Relaxed structures from a DFT study of interstitial C at the coincidence interface of B20 CoSi(001) with Ru(0001)

They can include metastable forms and reference structures, such as a clean host or a free molecule. Learned potentials proposed many of the starting structures, and made any amorphous part.

A periodic cell (1 C, 64 Co and 64 Si atoms), relaxed in r2SCAN:
129
Lattice="0 8.7648 8.7648 8.7648 0 8.7648 8.7648 8.7648 0" pbc="T T T"
Co 0.635 0.633 0.638
Co 5.019 5.015 0.635
Co 3.738 2.819 1.545
Co 8.124 7.21 1.549
Co 1.541 3.737 2.825
Co 5.937 3.727 2.819
Si 5.052 5.861 2.844
Co 5.932 8.116 2.824
Co 10.315 8.122 2.831
Si 9.446 10.265 2.875
Co 2.821 1.539 3.742
Si 3.675 3.673 3.678
Co 2.816 5.935 3.733
Co 7.213 5.931 3.7
Si 8.078 8.083 3.69
Co 7.21 10.316 3.741
Co 5.017 0.629 5.023
Co 0.631 5.018 5.021
Co 4.96 4.958 4.963
Co 9.394 5.032 5.035
Si 5.764 7.239 4.955
Co 5.031 9.392 5.037
Co 9.401 9.394 5.022
Si 5.863 2.839 5.056
Si 10.303 7.261 5.063
Si 10.266 11.635 5.065
Si 7.241 4.949 5.768
Co 3.729 2.814 5.941
Co 8.118 2.818 5.936
Si 2.841 5.051 5.867
Co 3.696 7.211 5.937
Co 12.509 7.211 5.938
Si 11.64 9.445 5.89
Si 7.259 9.504 5.892
Co 8.131 11.605 5.939
Co 8.165 7.267 5.979
C 6.555 6.553 6.559
Co 5.933 3.694 7.217
Co 10.318 3.735 7.214
Si 4.952 5.762 7.245
Co 1.545 8.122 7.216
Co 10.329 8.131 7.222
Co 14.696 8.119 7.215
Co 5.934 12.507 7.216
Co 10.316 12.505 7.218
Si 9.506 5.886 7.262
Co 5.976 8.163 7.272
Si 5.059 10.302 7.266
Si 9.46 10.279 7.263
Si 13.826 10.252 7.262
Si 9.442 14.651 7.259
Co 7.212 1.544 8.128
Si 8.085 3.684 8.082
Co 2.82 5.93 8.121
Co 11.607 5.933 8.135
Si 3.686 8.076 8.089
Si 8.146 8.144 8.15
Si 12.468 8.078 8.087
Co 2.828 10.313 8.128
Co 7.219 10.327 8.136
Co 11.596 10.307 8.133
Si 12.452 12.43 8.099
Si 8.083 12.466 8.083
Co 7.212 14.694 8.124
Co 7.269 5.974 8.168
Si 10.267 2.87 9.449
Co 5.034 5.029 9.398
Co 9.395 5.016 9.404
Si 14.652 7.253 9.446
Co 5.018 9.399 9.399
Co 9.432 9.431 9.436
Co 13.79 9.4 9.413
Co 9.409 13.788 9.405
Si 5.888 7.257 9.509
Si 10.281 7.257 9.464
Si 5.886 11.638 9.451
Si 10.277 11.648 9.456
Si 14.655 11.635 9.458
Si 10.266 16.022 9.452
Co 8.124 2.826 10.319
Si 7.263 5.057 10.307
Si 11.637 5.059 10.27
Co 3.737 7.208 10.322
Co 8.133 7.217 10.333
Co 12.507 7.213 10.319
Si 2.872 9.444 10.27
Si 16.024 9.446 10.27
Si 7.259 9.458 10.284
Si 11.649 9.451 10.281
Co 8.13 11.595 10.313
Co 12.51 11.598 10.322
Si 7.258 13.824 10.257
Si 11.643 13.829 10.273
Si 9.447 5.884 11.644
Co 5.935 8.13 11.61
Co 10.309 8.128 11.6
Si 5.061 10.264 11.641
Si 13.831 10.268 11.647
Co 10.318 12.508 11.604
Co 14.693 12.502 11.604
Si 9.454 14.654 11.64
Si 13.831 14.65 11.649
Si 9.453 10.275 11.653
Si 8.095 12.451 12.435
Co 7.212 5.933 12.513
Si 8.079 8.081 12.472
Si 12.431 8.093 12.456
Co 7.215 10.314 12.511
Co 11.6 10.317 12.514
Si 12.463 12.461 12.467
Si 16.843 12.458 12.464
Co 11.6 14.691 12.507
Si 12.46 16.841 12.463
Si 10.254 7.257 13.83
Co 9.402 9.408 13.794
Si 10.269 11.641 13.835
Si 14.652 11.644 13.835
Co 13.788 13.786 13.791
Si 14.652 16.018 13.837
Co 8.12 7.21 14.7
Si 7.255 9.44 14.656
Si 11.636 9.453 14.659
Co 12.503 11.598 14.697
Si 11.646 13.83 14.656
Si 16.02 13.831 14.656
Si 9.448 10.265 16.028
Si 13.833 14.65 16.024
Si 12.46 12.458 16.846
Si 16.841 16.839 16.845

A periodic cell (1 C, 64 Co and 64 Si atoms), relaxed in r2SCAN:
129
Lattice="0 8.7648 8.7648 8.7648 0 8.7648 8.7648 8.7648 0" pbc="T T T"
Co 0.786 0.62 0.691
Co 5.157 5.009 0.684
Co 3.875 2.818 1.601
Co 8.268 7.189 1.596
Co 1.682 3.734 2.868
Co 6.066 3.732 2.882
Si 5.215 5.881 2.907
Co 6.078 8.111 2.876
Co 10.459 8.11 2.878
Si 9.591 10.244 2.922
Si 3.825 3.697 3.737
Co 2.965 5.958 3.72
Si 8.22 8.055 3.74
Co 2.967 1.55 3.804
Co 7.355 5.92 3.785
Co 7.349 10.3 3.796
Co 5.167 5.019 5.05
Co 5.146 0.651 5.082
Si 6.029 2.875 5.121
Co 0.761 5.029 5.077
Co 9.544 5.01 5.066
Si 6.033 7.248 5.11
Si 10.407 7.239 5.112
Co 5.157 9.39 5.068
Co 9.526 9.374 5.063
Si 10.341 11.608 5.061
Si 2.951 5.204 5.767
Si 7.404 5.059 5.932
Si 7.379 9.422 5.928
Si 11.763 9.438 5.94
Co 8.27 2.817 5.98
Co 3.833 2.872 6.018
Co 3.896 7.233 5.969
Co 8.262 7.198 5.982
Co 12.641 7.205 5.978
Co 8.212 11.561 5.956
Co 10.207 12.369 7.218
Co 6.144 3.703 7.277
Co 10.457 3.73 7.261
C 3.118 4.278 7.266
Si 5.236 5.879 7.315
Si 9.589 5.873 7.305
Co 1.682 8.122 7.251
Co 6.069 8.114 7.261
Co 10.446 8.102 7.257
Co 14.836 8.109 7.258
Si 9.53 10.199 7.311
Si 13.995 10.224 7.279
Si 5.193 10.258 7.305
Co 6.048 12.497 7.263
Si 9.546 14.666 7.308
Si 8.25 3.679 8.132
Si 3.841 8.091 8.122
Si 8.21 8.059 8.132
Si 12.602 8.061 8.128
Co 7.371 1.527 8.179
Co 7.37 5.925 8.181
Co 11.73 5.924 8.17
Co 2.989 5.985 8.197
Co 2.967 10.303 8.174
Co 7.32 10.283 8.177
Co 11.715 10.254 8.181
Si 8.143 12.439 8.154
Co 7.333 14.691 8.176
Si 12.928 12.17 8.34
Co 9.543 13.769 9.431
Si 10.418 2.862 9.497
Co 5.22 5.03 9.502
Co 9.546 5.009 9.454
Si 10.407 7.243 9.498
Si 6.035 7.257 9.503
Si 14.79 7.251 9.495
Co 5.155 9.392 9.46
Co 9.53 9.374 9.465
Co 13.936 9.396 9.46
Si 6.012 11.624 9.505
Si 10.376 11.61 9.485
Si 10.408 16.014 9.499
Si 14.898 11.603 9.588
Si 7.414 5.064 10.334
Si 11.78 5.054 10.304
Si 3.017 9.438 10.324
Si 7.387 9.438 10.327
Si 11.774 9.421 10.329
Si 16.18 9.421 10.325
Si 7.394 13.817 10.319
Si 11.791 13.821 10.319
Co 8.291 2.815 10.38
Co 3.892 7.206 10.371
Co 8.261 7.21 10.369
Co 12.65 7.209 10.353
Co 8.245 11.583 10.373
Co 12.641 11.562 10.408
Co 10.445 8.115 11.643
Co 10.453 12.493 11.634
Si 9.576 5.881 11.676
Co 6.064 8.121 11.655
Si 5.2 10.264 11.693
Si 9.584 10.263 11.686
Si 13.977 10.251 11.704
Co 14.844 12.499 11.668
Si 9.593 14.635 11.683
Si 13.975 14.65 11.705
Si 8.209 8.078 12.51
Si 12.603 8.086 12.494
Si 8.216 12.451 12.51
Si 12.591 12.458 12.527
Si 16.977 12.453 12.512
Si 12.598 16.838 12.514
Co 7.358 5.927 12.567
Co 7.341 10.309 12.559
Co 11.729 10.309 12.554
Co 11.733 14.688 12.552
Co 9.536 9.408 13.828
Co 13.916 13.783 13.839
Si 10.392 7.28 13.867
Si 10.407 11.634 13.877
Si 14.772 11.629 13.88
Si 14.782 16.019 13.878
Co 8.245 7.216 14.736
Si 7.399 9.443 14.7
Si 11.773 9.446 14.696
Co 12.637 11.585 14.748
Si 11.774 13.825 14.702
Si 16.142 13.822 14.708
Si 9.592 10.258 16.072
Si 13.958 14.644 16.071
Si 12.595 12.45 16.892
Si 16.983 16.831 16.89

A periodic cell (1 C, 64 Co and 64 Si atoms), relaxed in r2SCAN:
129
Lattice="0 8.7648 8.7648 8.7648 0 8.7648 8.7648 8.7648 0" pbc="T T T"
Co 1.547 2.834 1.55
Si 5.057 5.079 1.507
Si 9.442 9.456 1.513
Co 5.905 7.232 1.56
Co 3.738 3.751 2.831
Co 8.116 8.128 2.83
Si 2.871 1.513 2.876
Si 7.247 5.9 2.874
Co 5.018 1.559 3.739
Si 1.502 3.689 3.691
Si 5.883 3.709 3.689
Co 9.398 5.937 3.738
Co 5.006 5.954 3.74
Si 5.883 8.09 3.708
Si 10.261 8.087 3.697
Co 9.398 10.32 3.741
Co 2.822 5.018 5.024
Co 7.211 5.028 5.012
Co 7.219 9.407 5.025
Co 11.591 9.411 5.014
Si 3.694 2.882 5.053
Si 3.713 7.211 5.13
Si 8.082 7.262 5.064
Si 8.078 11.648 5.064
Co 5.937 2.841 5.92
Si 5.077 5.072 5.88
Si 9.451 5.068 5.878
Co 1.527 7.227 5.946
Co 5.947 7.213 5.945
Co 10.311 7.216 5.927
Si 5.122 9.461 5.941
Si 9.448 9.455 5.882
Si 13.828 9.457 5.88
Co 5.947 11.615 5.941
Co 10.312 11.605 5.925
Si 9.44 13.826 5.895
Co 8.132 3.746 7.203
Co 3.742 3.765 7.18
Co 8.124 8.132 7.209
Co 12.504 8.13 7.201
Si 11.643 10.283 7.221
Co 8.111 12.519 7.21
Si 7.254 1.511 7.252
Si 2.868 5.898 7.259
Si 7.266 5.89 7.251
Si 11.635 5.896 7.255
Co 3.76 8.106 7.26
Si 7.262 10.282 7.261
Co 9.395 1.562 8.138
Si 5.9 3.71 8.056
Si 10.269 3.704 8.078
Co 5.022 5.946 8.122
Co 9.401 5.935 8.116
Co 13.777 5.945 8.13
Si 1.5 8.093 8.094
Si 5.899 8.079 8.092
Si 10.262 8.082 8.067
Si 14.643 8.086 8.073
Co 9.396 10.331 8.101
Co 13.794 10.329 8.1
Si 5.883 12.477 8.084
Si 10.257 12.484 8.057
Co 9.394 14.717 8.113
Co 5.038 10.327 8.151
Co 11.618 9.427 9.327
Si 12.482 11.738 9.338
Si 8.07 2.881 9.446
Co 7.21 5.026 9.393
Co 11.59 5.032 9.405
Si 8.073 7.26 9.438
Si 12.446 7.271 9.442
Co 2.824 9.413 9.422
Co 7.207 9.411 9.402
Co 15.977 9.408 9.4
Si 8.064 11.653 9.436
Co 7.2 13.805 9.407
Co 11.587 13.819 9.392
Si 3.692 7.265 9.464
Si 3.697 11.655 9.459
Si 8.067 16.028 9.454
Si 13.862 9.43 10.241
Si 9.442 9.466 10.235
Si 9.441 5.057 10.256
Co 5.931 7.218 10.315
Co 10.303 7.2 10.304
Si 5.064 9.456 10.278
Co 5.929 11.61 10.316
Co 14.689 11.611 10.3
Co 10.29 11.652 10.252
Si 9.436 13.855 10.261
Si 13.835 13.854 10.259
Co 10.302 15.989 10.32
Si 11.915 10.49 11.308
Co 8.112 3.738 11.586
Si 7.236 5.88 11.633
Si 11.624 5.887 11.646
Co 3.737 8.133 11.599
Co 8.089 8.119 11.575
Co 12.45 8.167 11.638
Si 7.23 10.272 11.631
Si 16.025 10.278 11.634
Co 8.115 12.521 11.579
Co 12.524 12.558 11.595
Si 11.627 14.678 11.645
C 11.044 9.416 12.354
Si 10.265 12.469 12.445
Co 9.363 5.87 12.507
Si 10.118 7.917 12.52
Si 5.875 8.081 12.463
Co 9.336 10.347 12.482
Co 13.832 10.331 12.521
Si 14.665 12.479 12.462
Co 13.777 14.704 12.507
Si 8.041 7.253 13.844
Co 7.199 9.401 13.789
Si 8.072 11.649 13.828
Co 11.592 13.784 13.783
Co 15.97 13.793 13.791
Si 12.452 16.027 13.829
Si 12.476 11.634 13.86
Co 11.717 9.367 14.028
Si 9.42 9.458 14.69
Co 10.316 11.581 14.693
Si 13.823 13.836 14.652
Co 14.678 15.978 14.7
Co 8.105 8.121 15.991
Co 12.503 12.523 15.991
Si 16.008 14.66 16.027
Si 11.646 10.304 16.093

A periodic cell (64 Co and 64 Si atoms), relaxed in r2SCAN:
128
Lattice="0 8.7648 8.7648 8.7648 0 8.7648 8.7648 8.7648 0" pbc="T T T"
Si 5.064 5.076 1.503
Co 5.932 7.22 1.55
Si 9.446 9.458 1.503
Co 1.549 2.837 1.55
Co 3.741 3.752 2.826
Co 8.123 8.135 2.826
Si 2.873 1.514 2.873
Si 7.255 5.896 2.873
Co 5.017 1.561 3.741
Si 1.502 3.705 3.694
Si 5.885 3.705 3.694
Co 5.017 5.944 3.741
Co 9.399 5.943 3.741
Si 5.884 8.087 3.694
Si 10.267 8.087 3.694
Co 9.399 10.326 3.741
Co 2.825 5.028 5.017
Co 7.208 5.028 5.017
Co 7.208 9.411 5.017
Co 11.59 9.411 5.017
Si 3.693 2.885 5.065
Si 3.693 7.267 5.065
Si 8.076 7.267 5.065
Si 8.076 11.649 5.065
Co 5.932 2.837 5.932
Si 5.064 5.076 5.885
Si 9.447 5.076 5.885
Co 1.549 7.22 5.932
Co 5.932 7.22 5.932
Co 10.314 7.22 5.932
Si 5.064 9.458 5.885
Si 9.447 9.458 5.885
Si 13.829 9.458 5.885
Co 5.932 11.602 5.932
Co 10.314 11.602 5.932
Si 9.447 13.841 5.885
Co 3.741 3.752 7.208
Co 8.123 3.752 7.209
Co 3.741 8.135 7.208
Co 8.123 8.135 7.208
Co 12.506 8.135 7.209
Co 8.123 12.517 7.209
Si 7.255 1.514 7.256
Si 2.873 5.896 7.256
Si 7.255 5.896 7.256
Si 11.638 5.896 7.256
Si 7.255 10.279 7.256
Si 11.638 10.278 7.256
Co 9.399 1.561 8.124
Si 5.885 3.705 8.076
Si 10.267 3.705 8.076
Co 5.017 5.943 8.123
Co 9.399 5.943 8.124
Co 13.781 5.943 8.124
Si 1.502 8.087 8.076
Si 5.885 8.087 8.076
Si 10.267 8.087 8.076
Si 14.649 8.087 8.076
Co 5.017 10.326 8.123
Co 9.399 10.326 8.124
Co 13.782 10.326 8.123
Si 5.885 12.47 8.076
Si 10.267 12.47 8.076
Co 9.399 14.708 8.124
Si 8.076 2.885 9.447
Co 7.208 5.028 9.4
Co 11.59 5.028 9.4
Si 3.693 7.267 9.447
Si 8.076 7.267 9.447
Si 12.458 7.267 9.447
Co 2.826 9.411 9.4
Co 7.208 9.411 9.4
Co 11.59 9.411 9.4
Co 15.973 9.411 9.4
Si 3.693 11.649 9.447
Si 8.076 11.649 9.447
Si 12.458 11.649 9.447
Co 7.208 13.793 9.4
Co 11.59 13.793 9.4
Si 8.076 16.032 9.447
Si 9.446 5.076 10.267
Co 5.932 7.22 10.315
Co 10.314 7.22 10.315
Si 5.064 9.458 10.267
Si 9.447 9.458 10.267
Si 13.829 9.458 10.267
Co 5.932 11.602 10.315
Co 10.314 11.602 10.315
Co 14.697 11.602 10.315
Si 9.447 13.841 10.267
Si 13.829 13.841 10.267
Co 10.314 15.984 10.315
Co 8.123 3.752 11.591
Si 7.255 5.896 11.638
Si 11.638 5.896 11.638
Co 3.741 8.135 11.591
Co 8.123 8.135 11.591
Co 12.505 8.135 11.591
Si 7.255 10.278 11.638
Si 11.638 10.278 11.638
Si 16.02 10.279 11.638
Co 8.123 12.517 11.591
Co 12.506 12.517 11.591
Si 11.638 14.661 11.638
Co 9.399 5.944 12.506
Si 5.885 8.087 12.459
Si 10.267 8.087 12.459
Co 9.399 10.326 12.506
Co 13.782 10.326 12.506
Si 10.267 12.47 12.459
Si 14.649 12.47 12.459
Co 13.782 14.708 12.506
Si 8.076 7.267 13.829
Co 7.208 9.411 13.782
Co 11.591 9.411 13.782
Si 8.076 11.649 13.83
Si 12.458 11.649 13.829
Co 11.59 13.793 13.782
Co 15.973 13.793 13.782
Si 12.458 16.032 13.83
Si 9.447 9.458 14.65
Si 13.829 13.84 14.65
Co 10.314 11.602 14.697
Co 14.697 15.984 14.697
Co 8.123 8.135 15.973
Si 11.638 10.278 16.021
Co 12.505 12.517 15.973
Si 16.02 14.661 16.021

A periodic cell (1 C, 60 Co, 60 Ru and 60 Si atoms), relaxed in r2SCAN with the first 35 atoms held:
181
Lattice="8.7644 4.3822 0 -4.3822 8.7644 0 -0.4454 -0.5317 22.0139" pbc="T T T"
Ru 6.152 5.039 18.235
Ru -1.704 7.624 18.247
Ru 2.967 8.652 18.239
Ru 4.85 10.353 18.237
Ru 2.068 1.656 18.336
Ru 1.381 4.234 18.259
Ru 0.808 6.862 18.334
Ru 5.459 7.745 18.303
Ru 2.334 11.246 18.254
Ru 4.05 3.344 18.369
Ru -1.215 5.095 18.37
Ru 0.221 9.456 18.442
Ru -0.606 2.473 18.492
Ru -0.081 -0.174 18.567
Ru 3.491 5.972 18.563
Si 1.518 5.778 20.31
Si -2.846 5.906 20.283
Si 5.727 5.969 20.322
Co 2.265 7.986 20.345
Si 1.44 10.272 20.301
Co 2.367 3.61 20.377
Co -2.054 3.701 20.404
Co 6.685 3.731 20.366
Co -2.191 8.228 20.38
Si 1.256 1.531 20.461
Si 0.102 3.701 20.8
Si 4.454 8.05 20.829
Si 0.047 8.065 20.764
Si 4.497 3.641 21.019
Co -0.761 5.935 21.112
Si -4.341 8.024 21.062
Co 3.595 10.253 21.07
Co -0.853 1.538 21.203
Co 3.602 5.895 21.247
Co -0.76 10.262 21.161
Co 1.823 5.447 0.417
Co -2.569 5.505 0.397
Co 6.198 5.494 0.448
Co 1.828 9.843 0.393
Co 1.803 1.116 0.495
Si 2.715 3.319 0.508
Si -1.696 3.365 0.5
Si -1.673 7.736 0.457
Si 2.688 7.702 0.491
Si 2.711 12.093 0.467
Si -0.31 5.532 1.231
Si 4.072 9.905 1.23
Si -0.333 1.162 1.29
Co 4.964 3.275 1.343
Si 4.08 5.525 1.307
Co -3.828 7.667 1.33
Co 0.565 7.665 1.337
Si -0.297 9.895 1.256
Co 0.569 3.296 1.367
Co 4.955 7.681 1.365
Co -1.624 4.237 2.611
Co 2.762 4.219 2.625
Co 7.138 4.214 2.61
Si -2.492 6.368 2.639
Co -1.618 8.6 2.61
Co 2.757 8.605 2.601
Si 1.892 10.735 2.649
Si 1.889 1.985 2.679
Si 1.883 6.357 2.656
Si 6.266 6.366 2.673
Co -0.359 2.038 3.53
Co 4.035 2.035 3.524
Si 0.518 4.183 3.479
Si 4.909 4.172 3.482
Co -0.353 6.417 3.514
Co 4.026 6.415 3.53
Si -3.859 8.562 3.465
Si 0.526 8.56 3.465
Si 4.898 8.567 3.474
Co 4.028 10.802 3.511
Co 1.846 1.124 4.8
Si -1.666 3.364 4.847
Co -2.536 5.509 4.787
Co 1.849 5.506 4.803
Co 6.229 5.503 4.806
Si 2.724 7.748 4.848
Si -1.655 7.751 4.838
Co 1.852 9.888 4.795
Si 2.724 3.365 4.862
Si 2.721 12.128 4.853
Si -0.29 1.184 5.666
Co 0.583 3.32 5.719
Co 4.964 3.322 5.728
Si -0.287 5.568 5.652
Si 4.092 5.557 5.671
Co -3.801 7.713 5.697
Co 0.595 7.703 5.702
Co 4.963 7.693 5.713
Si -0.28 9.946 5.658
Si 4.095 9.947 5.653
Co -1.59 4.243 6.965
Co 2.788 4.248 7
Co 7.167 4.257 6.992
Si -2.466 6.41 7.009
Co -1.579 8.641 6.96
Co 2.791 8.64 6.981
Si 1.921 2.011 7.058
Si 1.916 6.402 7.072
Si 6.296 6.386 7.073
Si 1.909 10.776 7.055
Si 0.55 4.235 7.831
Si -3.803 8.608 7.816
Si 0.573 8.587 7.83
Si 4.923 8.579 7.828
Co 4.045 2.029 7.902
Co -0.305 2.06 7.904
Si 4.923 4.197 7.875
Co 4.055 6.436 7.9
Co -0.342 6.461 7.855
Co 4.051 10.83 7.871
Co -2.495 5.507 9.079
Co 1.944 1.101 9.208
Co 1.887 5.511 9.189
Co 6.284 5.491 9.238
Co 1.959 9.912 9.204
Si -1.619 3.362 9.275
Si 2.848 12.207 9.298
Si 2.708 3.342 9.379
Si 2.833 7.783 9.401
Si -1.57 7.713 9.473
Co 0.678 7.644 9.926
Co -3.717 7.719 9.903
Co 4.902 3.245 9.966
Co 0.534 3.453 10.005
Si -0.429 5.543 9.959
Si 4.091 5.554 10.016
Co 5.05 7.694 9.989
Si -0.237 9.74 9.991
Si 4.218 9.933 10.027
Si -0.15 1.182 10.06
C 2.106 11.185 10.83
Ru 2.985 4.366 11.735
Ru -1.713 3.571 11.845
Ru -2.326 6.234 11.826
Ru 2.375 7.064 11.926
Ru 1.754 9.597 11.946
Ru 3.462 1.841 12.042
Ru -2.905 8.83 11.997
Ru 3.809 11.48 11.961
Ru 0.433 5.296 12.057
Ru 7.568 5.357 12.107
Ru 5.084 6.207 12.088
Ru -0.299 7.963 12.083
Ru 4.436 8.788 12.111
Ru 0.922 2.622 12.154
Ru 5.585 3.635 12.211
Ru -1.227 5.045 14.047
Ru -0.035 -0.187 14.119
Ru -0.649 2.451 14.126
Ru 4.006 3.322 14.149
Ru 3.442 5.919 14.11
Ru 0.844 6.819 14.112
Ru -1.843 7.668 14.099
Ru 2.856 8.532 14.082
Ru 0.224 9.464 14.087
Ru 4.912 10.352 14.082
Ru 2.018 1.53 14.227
Ru 1.462 4.161 14.165
Ru 5.551 7.683 14.171
Ru 2.304 11.158 14.173
Ru 6.102 5.085 14.266
Ru 5.585 3.567 16.23
Ru 0.317 5.368 16.199
Ru -2.27 6.193 16.191
Ru -0.238 7.992 16.176
Ru 4.444 8.862 16.18
Ru 1.79 9.689 16.221
Ru 3.853 11.532 16.2
Ru 3.598 1.842 16.262
Ru 0.9 2.716 16.272
Ru -1.683 3.596 16.266
Ru 2.998 4.495 16.272
Ru 7.737 5.367 16.291
Ru 4.972 6.246 16.258
Ru 2.403 7.086 16.259
Ru -2.865 8.815 16.279

A periodic cell (1 C, 60 Co, 60 Ru and 60 Si atoms), relaxed in r2SCAN with the first 35 atoms held:
181
Lattice="8.7644 4.3822 0 -4.3822 8.7644 0 -0.4454 -0.5317 22.0139" pbc="T T T"
Ru 6.152 5.039 18.235
Ru -1.704 7.624 18.247
Ru 2.967 8.652 18.239
Ru 4.85 10.353 18.237
Ru 2.068 1.656 18.336
Ru 1.381 4.234 18.259
Ru 0.808 6.862 18.334
Ru 5.459 7.745 18.303
Ru 2.334 11.246 18.254
Ru 4.05 3.344 18.369
Ru -1.215 5.095 18.37
Ru 0.221 9.456 18.442
Ru -0.606 2.473 18.492
Ru -0.081 -0.174 18.567
Ru 3.491 5.972 18.563
Si 1.518 5.778 20.31
Si -2.846 5.906 20.283
Si 5.727 5.969 20.322
Co 2.265 7.986 20.345
Si 1.44 10.272 20.301
Co 2.367 3.61 20.377
Co -2.054 3.701 20.404
Co 6.685 3.731 20.366
Co -2.191 8.228 20.38
Si 1.256 1.531 20.461
Si 0.102 3.701 20.8
Si 4.454 8.05 20.829
Si 0.047 8.065 20.764
Si 4.497 3.641 21.019
Co -0.761 5.935 21.112
Si -4.341 8.024 21.062
Co 3.595 10.253 21.07
Co -0.853 1.538 21.203
Co 3.602 5.895 21.247
Co -0.76 10.262 21.161
Co 1.806 5.425 0.413
Co -2.587 5.482 0.395
Co 6.183 5.475 0.447
Co 1.808 9.819 0.39
Co 1.787 1.095 0.492
Si 2.697 3.295 0.505
Si -1.694 7.709 0.454
Si 2.663 7.675 0.487
Si 7.046 7.722 0.497
Si 2.692 12.067 0.463
Si -0.336 5.492 1.228
Si 4.047 9.865 1.228
Si -0.356 1.123 1.286
Co 4.943 3.236 1.336
Si 4.055 5.486 1.302
Co -3.848 7.626 1.323
Co 0.542 7.623 1.335
Si -0.321 9.855 1.252
Co 0.547 3.258 1.363
Co 4.932 7.641 1.363
Co -1.66 4.185 2.614
Co 2.727 4.168 2.622
Co 7.106 4.161 2.605
Si -2.53 6.311 2.643
Co -1.653 8.545 2.608
Co 2.722 8.551 2.601
Si 1.855 10.678 2.647
Si 1.852 1.93 2.679
Si 1.845 6.301 2.657
Si 6.231 6.313 2.672
Co -0.397 1.97 3.53
Co 3.998 1.963 3.522
Si 0.475 4.114 3.478
Si 4.867 4.102 3.474
Co -0.394 6.344 3.518
Co 3.986 6.345 3.531
Si -3.9 8.489 3.46
Si 0.482 8.486 3.465
Si 4.855 8.496 3.475
Co 3.99 10.729 3.51
Co 1.798 1.037 4.789
Si -1.72 3.279 4.85
Si 2.672 3.278 4.85
Co -2.589 5.424 4.792
Co 1.797 5.422 4.801
Co 6.173 5.422 4.793
Si -1.711 7.658 4.835
Si 2.667 7.658 4.841
Co 1.8 9.802 4.788
Si 2.666 12.041 4.838
Si -0.347 1.078 5.65
Co 0.528 3.222 5.71
Co 4.908 3.222 5.71
Si -0.351 5.46 5.657
Si 4.036 5.457 5.666
Co -3.853 7.6 5.688
Co 0.533 7.59 5.701
Co 4.908 7.596 5.714
Si -0.334 9.841 5.653
Si 4.035 9.85 5.656
Si 1.851 1.887 7.031
Co -1.669 4.133 6.98
Co 2.728 4.134 6.989
Co 7.105 4.144 6.955
Si -2.545 6.294 7.047
Co -1.646 8.522 6.957
Co 2.728 8.519 6.968
Si 1.854 10.678 7.038
Si 1.845 6.276 7.074
Si 6.216 6.254 7.069
Si 0.475 4.083 7.839
Si 0.486 8.437 7.828
Si -3.906 8.451 7.806
Si 4.842 8.465 7.836
Co -0.399 1.906 7.876
Co 3.985 1.903 7.899
Si 4.879 4.06 7.872
Co -0.415 6.308 7.88
Co 3.996 6.301 7.894
Co 3.958 10.714 7.885
Co -2.6 5.368 9.127
Co 1.852 9.742 9.12
Co 1.883 0.946 9.156
Co 1.816 5.361 9.202
Si -1.724 3.186 9.261
Si 2.683 3.261 9.275
Co 6.199 5.304 9.255
Si 2.743 7.637 9.331
Si -1.623 7.571 9.511
Si 2.663 11.924 9.694
Si -0.306 0.905 9.938
Co -3.798 7.543 9.889
Co 0.618 7.467 9.947
Co 4.801 3.126 10.006
Co 0.497 3.16 9.954
Si -0.505 5.326 9.961
Si 4.038 5.449 10.04
Co 4.928 7.593 10.002
Si -0.214 9.638 10.017
Si 4.006 9.813 10.046
C 1.878 1.769 10.884
Ru -1.643 3.629 11.706
Ru 3.017 4.494 11.912
Ru -2.316 6.298 11.86
Ru 2.4 7.152 11.921
Ru 1.826 9.768 11.887
Ru 3.556 1.91 12.025
Ru 0.493 5.372 12.018
Ru -2.917 8.848 11.952
Ru 3.836 11.531 12.039
Ru 5.679 3.667 12.122
Ru 7.579 5.403 12.083
Ru 5.11 6.25 12.099
Ru -0.231 8.018 12.097
Ru 4.484 8.845 12.121
Ru 0.914 2.786 12.258
Ru -0.013 -0.128 14.11
Ru 4.057 3.373 14.135
Ru -1.204 5.08 14.058
Ru 3.469 5.976 14.102
Ru 0.861 6.856 14.121
Ru -1.81 7.72 14.084
Ru 2.865 8.587 14.062
Ru 0.259 9.506 14.101
Ru 4.952 10.385 14.106
Ru 2.301 11.206 14.118
Ru 2.055 1.565 14.239
Ru -0.673 2.477 14.167
Ru 1.486 4.249 14.21
Ru 5.583 7.709 14.176
Ru 6.117 5.106 14.259
Ru 5.601 3.58 16.219
Ru 0.318 5.398 16.209
Ru -2.255 6.218 16.193
Ru -0.219 8.022 16.202
Ru 4.45 8.877 16.162
Ru 1.806 9.723 16.209
Ru 3.857 11.555 16.187
Ru -1.024 1.001 16.297
Ru 3.619 1.868 16.255
Ru 0.908 2.736 16.277
Ru -1.674 3.623 16.268
Ru 3.023 4.521 16.299
Ru 4.987 6.262 16.26
Ru 2.414 7.114 16.256
Ru -2.85 8.834 16.28
